Relaxed structures: amorphous As27Ge25Se30Te18

A learned potential made each cell by melting and quenching, and DFT then relaxed it at 0 K.

A cell of the glass, with its volume free (As26Ge24Se29Te17), relaxed in r2SCAN+rVV10:
96
Lattice="13.9429 0 0 0 13.9429 0 0 0 13.9429" pbc="T T T"
Ge 6.202 8.234 0.091
As 1.697 1.465 0.553
Se 13.339 6.881 0.603
Te 8.733 0.231 0.752
Se 1.588 9.996 0.756
As 0.416 3.576 1.095
As 5.491 10.392 1.164
Se 11.385 12.624 1.343
Te 9.836 8.913 1.433
Ge 4.551 6.005 1.563
Se 6.889 6.557 1.651
Ge 3.232 12.366 1.738
As 11.201 2.042 1.9
Te 4.384 3.462 2.061
Ge 3.463 9.465 2.263
As 9.39 3.669 2.423
Te 0.946 13.744 2.616
As 10.138 11.279 2.892
Te 4.934 0.216 3.058
Se 3.415 7.237 3.306
Te 6.808 10.56 3.451
Se 10.361 5.492 3.598
As 12.858 2.32 3.693
As 12.199 10.226 3.714
As 2.406 3.575 3.797
Ge 2.686 1.107 4.142
Se 2.939 10.553 4.323
Te 8.882 1.911 4.376
Te 0.039 6.11 4.82
Ge 5.945 7.673 4.783
As 11.544 0.61 4.949
Ge 12.031 4.358 4.873
Ge 4.928 11.969 4.929
Se 5.708 4.989 5.227
As 11.006 8.715 5.236
Te 13.379 12.182 5.324
Te 8.929 12.213 5.424
As 3.492 4.363 5.925
As 13.284 8.279 6.151
Se 6.099 0.934 6.293
Se 8.212 7.134 6.376
As 2.298 0.585 6.559
As 8.895 3.427 6.577
Se 0.663 2.396 6.845
Ge 10.288 10.492 6.814
Ge 4.164 2.204 6.954
Ge 4.811 8.6 7.002
As 12.319 1.406 7.239
As 11.319 3.724 7.193
As 2.302 8.576 7.211
Ge 6.887 5.148 7.479
Se 1.923 10.885 7.671
Te 5.789 10.941 7.847
Ge 7.781 1.608 7.919
Te 12.411 11.546 7.861
Se 9.385 13.804 8.217
Ge 13.598 5.073 8.412
Se 12.78 7.519 8.388
Ge 8.09 7.774 8.666
Se 4.757 3.248 9.026
Te 5.539 7.192 9.118
Te 9.274 10.007 9.173
Ge 3.655 11.275 9.255
Ge 1.246 8.142 9.498
Se 1.95 5.704 9.646
Se 9.383 6.04 9.695
As 6.175 1.468 9.789
Se 3.227 13.516 9.943
As 0.825 13.202 10.006
Ge 9.503 0.045 10.649
Se 12.502 4.592 10.578
As 0.11 1.394 11.159
Se 3.831 9.804 11.187
Se 9.634 2.393 11.292
Se 7.542 12.786 11.345
Se 11.412 12.905 11.383
Ge 0.422 5.623 11.557
Se 11.819 8.378 11.645
Se 0.382 11.44 11.611
Ge 7.316 2.625 11.664
Te 2.464 2.447 11.775
Se 6.404 4.831 11.788
Ge 8.374 6.151 11.852
Se 7.792 8.449 12.21
As 0.14 7.948 12.398
Ge 2.45 11.106 12.718
As 1.801 4.517 13.246
Te 3.949 7.089 13.199
Ge 10.664 11.187 13.303
Se 3.518 13.096 13.334
As 13.56 0.544 13.435
Se 9.956 5.315 13.395
As 8.171 11.888 13.462
Ge 11.169 7.4 13.731
As 12.383 2.761 13.785
Te 6.475 1.64 13.912

A cell of the glass, with its volume free (As26Ge24Se29Te18), relaxed in r2SCAN+rVV10:
97
Lattice="14.3568 0 0 0 14.3568 0 0 0 14.3568" pbc="T T T"
As 9.057 9.882 0.183
Se 5.345 1.875 0.266
Te 8.558 13.959 0.261
Ge 0.892 8.897 0.39
Se 6.722 10.326 0.392
Ge 12.777 2.044 0.73
Ge 10.39 2.755 0.687
Se 10.517 5.138 0.937
Ge 10.277 11.981 1.142
As 7.155 3.177 1.175
Se 3.341 10.376 1.179
Ge 1.591 12.041 1.255
Se 13.972 10.793 1.402
Te 0.486 3.433 1.575
Se 4.27 5.36 1.709
Te 12.785 14.038 1.855
Se 9.173 8.224 2.02
As 8.78 1.471 2.121
Ge 12.457 7.676 2.338
Ge 6.681 11.218 2.581
Se 5.651 13.322 2.635
Te 0.805 7.266 2.712
Ge 5.595 3.823 2.999
Se 1.841 13.645 2.993
Se 8.947 11.796 3.326
As 3.417 10.152 3.603
Se 4.253 1.972 3.75
Ge 9.644 9.552 3.906
Ge 3.766 12.57 3.867
Te 12.161 5.555 4.128
Se 5.682 9.608 4.06
Te 12.201 9.674 4.353
Te 9.254 5.458 4.518
Te 11.909 1.553 5.248
Te 6.243 4.981 5.219
Ge 1.002 8.356 5.206
As 1.529 1.384 5.323
Se 2.161 6.256 5.737
As 3.44 2.965 5.807
Ge 12.904 7.476 5.833
Ge 7.087 2.297 5.925
Se 8.55 9.3 5.981
Se 4.238 12.982 6.136
Te 8.43 13.659 6.533
Ge 9.196 7.063 6.609
As 13.983 2.068 6.748
Se 0.407 12.249 6.667
Ge 2.158 13.876 6.801
Ge 10.214 1.056 7.24
As 3.848 9.076 7.516
Te 5.069 1.935 7.643
As 11.697 4.652 7.57
As 14.227 4.383 7.767
As 7.087 6.509 7.846
As 11.392 7.109 7.795
Ge 2.727 6.9 7.94
Te 8.705 2.987 8.03
As 6.166 8.857 8.547
As 8.629 11.966 8.636
Se 4.098 5.116 8.735
Se 11.48 0.038 8.98
Ge 13.597 1.045 8.99
Ge 0.604 11.624 8.955
As 6.154 12.173 9.042
Se 2.635 0.203 9.065
Se 0.738 6.966 9.326
Se 13.067 10.272 9.533
Te 2.878 10.367 9.594
Se 8.228 5.797 9.819
As 11.424 3.807 9.916
As 13.866 3.317 10.008
As 6.695 0.012 10.104
As 0.665 13.783 10.191
Te 9.385 9.524 10.603
As 8.961 13.435 10.619
As 3.051 4.598 10.843
Se 5.511 8.166 10.758
As 2.152 6.845 11.333
Ge 7.759 7.602 11.28
Te 11.696 5.978 11.404
As 5.877 11.393 11.433
Ge 13.295 10.44 11.944
As 8.302 11.504 12.034
Se 5.489 13.681 12.069
Se 4.936 4.98 12.306
Se 1.315 10.953 12.366
Se 11.983 12.367 12.411
Te 9.336 2.655 12.647
Se 13.163 1.454 12.81
Ge 9.797 5.202 13.026
Te 0.807 5.704 13.298
Se 7.883 6.616 13.418
As 1.532 13.106 13.4
Te 12.587 8.467 13.451
As 1.691 3.226 13.597
Ge 13.485 13.631 13.727
Ge 4.02 3.864 14.228

A cell of the glass, with its volume free (As28Ge26Se31Te18), relaxed in r2SCAN+rVV10:
103
Lattice="14.411 0 0 0 14.411 0 0 0 14.411" pbc="T T T"
As 13.803 4.535 0.068
As 5.879 12.169 0.225
Ge 2.687 12.755 0.159
Se 0.085 12.346 0.374
As 7.633 4.009 0.54
Ge 4.86 9.93 0.681
Se 10.874 1.808 0.829
Ge 11.453 4.13 0.801
Se 2.553 10.402 0.856
Ge 10.835 9.509 1.061
As 13.945 6.78 1.181
Ge 7.866 11.219 1.529
Se 10.257 12.08 1.506
Te 2.078 6.834 1.701
Se 7.596 0.267 1.811
Se 5.103 5.748 1.844
Ge 9.727 7.096 1.792
Ge 8.822 2.31 1.949
As 4.07 2.004 2.167
Ge 7.507 5.856 2.236
Se 2.19 0.515 2.252
Se 5.609 9.092 2.799
Se 10.957 5.147 2.851
Te 13.342 10.047 2.934
Se 4.982 12.592 3.233
Ge 5.705 0.472 3.301
As 12.623 14.141 3.277
Te 13.963 2.795 3.445
Ge 11.636 11.909 3.628
Ge 6.879 10.941 3.843
As 3.359 3.517 3.983
Te 9.626 8.685 4.01
As 4.87 5.487 4.246
As 12.187 8.042 4.2
Se 9.342 2.529 4.287
Ge 1.39 1.062 4.545
Se 7.234 5.015 4.508
Ge 10.74 0.642 4.679
Te 2.053 10.652 5.029
Se 14.196 13.63 4.988
Se 0.95 6.137 5.261
Te 8.979 13.299 5.541
Ge 3.648 12.943 5.739
Te 5.992 1.087 5.845
Ge 13.125 3.151 5.845
As 4.183 9.303 5.774
As 10.571 11.284 5.857
As 3.592 2.236 6.062
Se 11.792 5.058 6.329
Se 12.675 8.75 6.472
Se 11.744 1.388 6.715
Ge 13.576 6.58 6.764
As 5.334 11.256 6.765
Ge 1.62 4.942 7.234
Se 0.563 2.781 7.309
As 6.778 8.336 7.443
As 0.985 11.404 7.429
Te 4.143 4.596 7.517
As 3.217 8.133 7.712
As 12.07 12.389 7.728
As 9.752 7.13 7.799
Se 2.074 13.443 7.845
Te 8.811 2.302 8.2
As 7.543 6.123 8.336
As 8.842 9.391 8.339
Se 0.32 6.224 8.811
As 2.288 10.005 8.997
As 4.523 11.037 9.047
Se 10.088 13.056 9.099
As 5.129 8.608 9.25
Se 5.656 14.389 9.341
Te 12.434 10.424 9.483
Ge 10.263 0.969 9.896
Te 11.151 6.376 9.9
As 13.747 14.149 9.954
Ge 7.104 1.708 10.101
Se 2.577 2.107 10.054
Se 12.452 1.772 10.317
Se 5.955 3.722 10.663
As 7.432 6.556 10.772
As 9.312 4.85 10.911
Te 8.494 8.968 10.885
Ge 10.72 11.631 11.18
Ge 1.27 0.548 11.284
Te 2.563 12.653 11.55
Ge 5 13.709 11.54
Ge 4.059 2.824 11.793
Te 8.761 0.973 11.998
As 12.701 13.155 11.977
Se 1.565 8.177 12.186
Te 6.6 11.797 12.157
Se 13.146 5.527 12.364
As 14.183 11.256 12.606
Se 12.453 9.496 13.018
Se 4.969 1.066 13.149
Se 0.656 1.512 13.321
Ge 13.967 7.591 13.272
Se 5.152 8.113 13.445
Te 2.977 4.371 13.604
Te 9.55 5.342 13.638
Ge 3.054 7.019 13.659
Ge 13.253 0.086 14.158
Te 8.355 9.207 14.379

A cell of the glass, with its volume free (As26Ge24Se29Te18), relaxed in r2SCAN+rVV10:
97
Lattice="14.1542 0 0 0 14.1542 0 0 0 14.1542" pbc="T T T"
Te 5.003 11.238 0.042
Ge 4.71 5.951 0.078
Ge 1.195 7.152 0.111
Se 0.597 1.884 0.282
Ge 8.133 4.196 0.412
Ge 7.035 12.721 0.602
As 6.208 0.957 0.685
Ge 10.256 1.8 1.262
As 5.506 7.915 1.309
Se 0.342 5.381 1.416
Se 11.104 10.451 1.369
Te 4.069 3.86 1.522
Se 1.653 8.993 1.55
Se 10.956 13.725 1.546
Se 12.018 3.276 1.639
Ge 9.825 8.493 1.742
Se 1.372 12.608 1.839
Ge 3.663 12.201 2.084
As 11.324 6.604 2.356
Ge 13.703 1.603 2.591
Te 4.752 0.332 2.788
Ge 3.567 8.275 2.782
Se 7.783 12.017 2.791
Se 8.465 1.887 2.891
Ge 2.084 4.917 2.937
Te 6.902 6.357 2.889
Ge 9.283 13.813 3.23
Ge 12.065 10.094 3.534
As 13.046 7.828 3.713
As 8.384 8.382 3.779
Se 1.134 3.072 4.071
Te 3.939 10.492 4.112
Se 13.224 12.116 4.074
As 9.84 6.418 4.409
As 3.382 6.45 4.446
Se 4.725 3.26 5.047
Se 10.276 10.278 5.143
Se 10.059 0.008 5.443
Te 2.424 13.96 5.448
Ge 11.46 12.294 5.68
As 11.715 7.352 5.782
Te 12.478 4.734 6.005
Se 1.939 7.622 5.988
Ge 4.28 1.369 6.438
Te 6.791 10.443 6.41
Se 6.339 0.168 6.5
Te 6.418 4.258 6.639
Ge 1.036 4.035 6.689
As 6.066 7.928 6.776
As 0.473 11.181 7.077
Te 13.847 1.717 7.173
Ge 3.713 7.922 7.631
As 3.937 11.654 7.885
As 1.906 13.062 7.914
Te 12.406 12.2 8.068
As 9.116 8.849 8.425
Se 3.515 2.39 8.469
Ge 8.994 2.54 8.611
As 11.88 5.011 8.605
Se 8.819 12.762 8.675
Ge 6.715 13.947 8.816
As 7.575 10.727 8.891
As 5.18 4.063 8.959
As 7.144 7.413 9.004
Te 0.236 5.692 9.102
As 0.673 9.749 9.074
Ge 12.544 2.635 9.207
Se 3.716 6.109 9.206
As 3.133 9.714 9.256
Se 10.724 1.219 9.838
Se 5.003 12.631 9.869
Se 7.095 1.735 10.051
Se 9.067 4.479 10.315
As 0.595 11.728 10.56
Te 10.329 8.749 10.761
Se 1.605 1.463 11.095
Te 6.071 8.744 11.12
As 13.593 2.479 11.456
As 0.148 4.851 11.625
As 2.587 4.52 11.703
Ge 10.7 3.522 11.924
As 12.605 11.543 11.891
Ge 8.448 6.477 11.977
Ge 8.323 9.823 12.13
Te 1.932 10.656 12.53
As 3.019 6.754 12.675
Te 8.607 12.357 12.665
Te 4.504 0.761 12.813
Se 6.361 4.872 12.827
Te 13.21 7.884 12.999
Se 12.998 13.574 13.043
Ge 2.62 2.542 13.22
Se 9.087 2.036 13.297
Se 10.11 5.477 13.556
Ge 1.336 13.645 13.607
As 13.741 10.346 13.757
Se 8.21 8.414 14.094

A cell of the glass, with its volume free (As28Ge26Se31Te18), relaxed in r2SCAN+rVV10:
103
Lattice="14.5718 0 0 0 14.5718 0 0 0 14.5718" pbc="T T T"
Se 1.799 1.179 0.425
As 0.478 11.869 0.375
Te 9.146 10.498 0.554
Se 5.94 12.914 0.678
Ge 1.973 7.771 0.791
As 14.387 4.899 0.897
As 9.226 7.911 0.886
Se 6.208 6.065 1.069
Ge 12.229 3.715 1.241
As 10.041 4.951 1.29
As 13.023 8.607 1.4
As 3.823 13.043 1.742
As 3.694 0.983 1.95
Te 1.769 10.238 1.909
Te 10.017 14.08 1.886
Te 14.129 13.567 2.121
As 0.003 6.927 2.273
As 4.258 5.488 2.423
Ge 7.354 7.567 2.478
Ge 10.946 8.074 2.657
Te 8.561 3.371 2.755
Se 3.356 7.614 2.918
Ge 8.393 10.699 3.032
As 12.379 11.846 3.113
Se 6.272 9.592 3.154
Se 12.57 2.464 3.255
Ge 10.375 1.608 3.365
Ge 8.64 13.024 3.813
Te 11.599 5.977 4.036
Se 6.607 14.252 4.008
Se 2.739 0.437 4.103
Se 10.117 9.608 4.308
Se 1.886 4.117 4.364
Se 13.796 10.288 4.442
Ge 5.369 5.378 4.645
As 7.647 6.381 4.666
Se 5.646 3.011 4.944
As 12.341 13.411 5.05
Ge 3.344 2.431 5.175
Ge 9.554 4.811 5.396
Se 4.065 11.743 5.428
Se 9.84 1.207 5.663
As 10.012 13.416 5.861
As 5.659 13.447 6.094
Se 0.291 6.837 6.194
As 4.118 6.776 6.253
Ge 2.133 5.325 6.42
As 13.348 11.545 6.407
As 7.609 7.924 6.503
As 7.171 11.48 6.519
Ge 11.879 8.169 6.705
As 14.401 2.425 7.028
As 5.048 10.342 7.143
Te 12.46 4.166 7.408
Se 11.237 10.637 7.414
Se 3.025 1.85 7.474
Te 9.659 6.848 7.653
Se 1.684 9.867 7.973
As 1.608 3.66 8.206
Te 8.495 2.845 8.316
As 5.568 6.643 8.26
Ge 0.642 7.791 8.347
Se 8.229 12.055 8.59
Te 0.852 13.412 8.765
Te 5.368 4.069 8.919
Ge 11.004 2.717 9.019
As 4.486 11.759 9.14
Se 11.847 0.491 9.231
Ge 14.155 1.098 9.156
Se 12.927 7.897 9.173
Ge 12.359 10.264 9.535
Te 5.814 0.682 9.894
Ge 3.151 9.838 9.95
Se 1.669 6.463 9.975
Ge 3.933 7.416 10.064
Ge 6.647 11.134 10.114
As 7.606 4.314 10.297
Se 7.011 8.836 10.353
Ge 14.237 11.795 10.463
Se 11.474 4.057 10.904
Se 2.637 2.747 11.239
Te 10.482 9.881 11.28
Te 0.216 2.083 11.534
Ge 7.164 2.178 11.525
Te 1.442 10.434 11.85
Ge 4.204 1.043 11.937
Se 9.195 1.002 12.012
Se 7.299 12.326 12.058
As 3.267 13.359 12.125
Te 4.753 6.424 12.324
Te 12.89 13.164 12.252
As 12.745 9.369 12.526
Ge 10.456 2.877 12.702
Ge 6.462 8.457 12.835
Ge 5.21 12.136 13.128
Te 13.905 5.914 13.156
Se 4.425 9.905 13.157
Se 5.7 2.164 13.431
Se 9.133 4.581 13.653
As 12.01 7.516 13.988
As 12.677 11.305 14.088
Se 12.05 1.95 14.194
Ge 2.339 13.515 14.356

A cell of the glass, with its volume free (As26Ge24Se29Te18), relaxed in r2SCAN+rVV10:
97
Lattice="14.1783 0 0 0 14.1783 0 0 0 14.1783" pbc="T T T"
Se 6.144 6.446 0.032
Se 6.312 10.369 0.021
Se 8.991 3.173 0.435
Se 14.004 6.038 0.973
Se 1.972 10.088 1.109
Ge 4.061 12.101 1.29
Ge 12.69 4.101 1.671
As 5.76 4.731 1.709
Te 3.09 4.949 1.738
Se 13.433 0.534 1.75
Ge 1.603 0.75 1.893
Se 12.69 10.818 1.893
Te 5.771 0.341 2.025
Ge 7.277 9.843 2.164
As 8.305 7.699 2.297
Se 8.822 11.643 2.472
Ge 0.316 9.53 2.806
Te 11.381 7.794 3.017
Ge 2.352 2.835 3.101
As 13.954 7.126 3.094
Ge 6.303 6.678 3.177
As 2.598 13.048 3.202
Te 10.803 5.118 3.316
As 4.228 8.148 3.308
As 8.052 0.397 3.486
Se 5.362 10.26 3.606
Ge 13.204 1.23 4.024
Te 0.092 3.631 4.191
Te 7.582 2.942 4.295
As 10.206 10.908 4.315
As 4.492 14.147 4.282
Se 10.898 1.675 4.355
As 3.904 2.274 4.932
As 0.941 9.675 5.184
As 2.545 11.604 5.246
As 8.557 9.291 5.327
Se 7.29 13.435 5.435
Se 6.434 5.985 5.492
Se 13.437 13.602 5.533
Ge 4.49 7.331 5.646
As 9.934 7.358 6.017
Se 12.965 10.247 6.118
Ge 9.365 12.48 6.141
Se 2.657 5.988 6.256
Ge 1.467 13.482 6.403
As 2.179 1.647 6.603
As 10.816 2.179 6.736
Te 7.957 2.737 6.978
Se 13.391 6.33 6.953
Ge 11.972 8.249 7.127
Se 5.121 8.931 7.345
As 2.969 9.888 7.656
Te 8.597 10.54 7.674
As 13.142 2.93 7.85
Te 10.608 14.009 7.897
As 11.828 5.005 8.292
Te 8.592 6.941 8.262
Se 4.935 13.307 8.342
Te 5.45 3.246 8.379
Ge 3.767 1.258 8.462
Ge 3.56 5.551 8.515
Se 1.041 12.72 8.652
Ge 3.233 11.848 9.129
Se 1.41 4.516 9.159
Se 1.763 8.499 9.252
Te 11.891 11.23 9.461
As 12.031 8.597 9.612
Se 12.772 1.825 9.921
As 9.712 8.243 10.312
Se 2.62 1.096 10.541
As 12.741 5.738 10.479
As 7.799 14.127 10.47
Te 7.207 11.574 10.706
Te 5.645 7.81 10.767
Ge 0.24 10.884 10.834
Se 9.248 2.773 11.091
Ge 2.181 3.376 11.083
Ge 3.273 8.785 11.085
Se 3.248 11.209 11.471
Ge 12.675 3.552 11.727
As 10.018 14.083 11.703
Se 4.37 3.906 11.849
Te 10.515 6.223 11.801
Ge 11.261 11.892 11.925
Ge 4.521 6.185 12.497
Se 13.732 9.092 12.501
As 6.75 0.508 12.693
Se 2.395 7.289 12.711
As 7.498 2.954 12.758
Te 13.66 12.927 12.753
Se 0.65 3.342 12.867
Ge 10.797 2.229 13.055
Ge 8.11 11.461 13.12
Te 10.254 9.988 13.355
As 8.732 13.744 13.828
Te 2.846 0.017 13.974
Ge 14.093 10.725 14.156
